Relaxed surfaces of FIn2S2NH2 (C2/m)

Miller indices refer to the conventional cell with roughly a = 25.3 Å, b = 3.5 Å, c = 5.2 Å, beta = 93.2°. A slab's termination, or an adsorbate's site, needn't be the most stable one. Unless it was free, the lattice is the bulk crystal's, which may come from another functional.

A (100) slab (2 F, 4 H, 4 In, 2 N and 4 S atoms), relaxed in r2SCAN+rVV10:
16
Lattice="3.5349 0 0 0 5.2376 0 0 0 25.5278" pbc="T T F"
F 0 1.388 7.065
In 1.767 1.384 8.27
S 1.767 4.006 8.375
S 0 1.386 10.183
In 0 3.983 10.296
N 1.767 4.062 11.674
H 1.767 4.966 12.143
H 1.767 3.364 12.416
H 0 1.619 13.112
H 0 0.017 13.385
N 0 0.92 13.854
In 1.767 1 15.231
S 1.767 3.597 15.345
S 0 0.977 17.153
In 0 3.598 17.258
F 1.767 3.595 18.463

A (100) slab (2 F, 4 H, 4 In, 2 N and 4 S atoms), relaxed in r2SCAN+rVV10:
16
Lattice="3.5349 0 0 0 5.2376 0 0 0 26.5245" pbc="T T F"
H 1.767 1.622 7.309
H 1.767 5.222 7.304
N 1.767 0.802 7.909
In 0 0.8 9.289
S 0 3.417 9.385
S 1.767 0.799 11.208
In 1.767 3.419 11.298
F 0 3.418 12.495
F 0 0.801 14.029
In 1.767 0.8 15.227
S 1.767 3.42 15.316
S 0 0.802 17.139
In 0 3.418 17.235
N 1.767 3.417 18.616
H 1.767 2.596 19.216
H 1.767 4.234 19.22

A (100) slab (4 F, 8 H, 8 In, 4 N and 8 S atoms), relaxed in r2SCAN+rVV10 with the first 20 atoms held:
32
Lattice="3.5349 0 0 0 5.2376 0 0 0 38.2067" pbc="T T F"
H 1.767 4.929 12.154
H 1.767 3.356 12.517
H 0 1.627 13.011
H 0 0.054 13.373
N 0 0.978 13.791
In 1.767 1.089 15.15
S 1.767 3.673 15.281
S 0 1.053 17.048
In 0 3.676 17.168
F 1.767 3.672 18.358
F 1.767 1.056 19.849
In 0 1.052 21.039
S 0 3.675 21.158
S 1.767 1.055 22.926
In 1.767 3.639 23.057
N 0 3.75 24.415
H 0 4.674 24.833
H 0 3.101 25.196
H 1.767 1.372 25.69
H 1.767 5.037 26.052
F 0 1.313 7.097
In 1.767 1.309 8.303
S 1.767 3.931 8.427
S 0 1.309 10.214
In 0 3.899 10.351
N 1.767 4.004 11.729
N 1.767 0.724 26.477
In 0 0.829 27.856
S 0 3.42 27.993
S 1.767 0.798 29.779
In 1.767 3.419 29.904
F 0 3.415 31.11
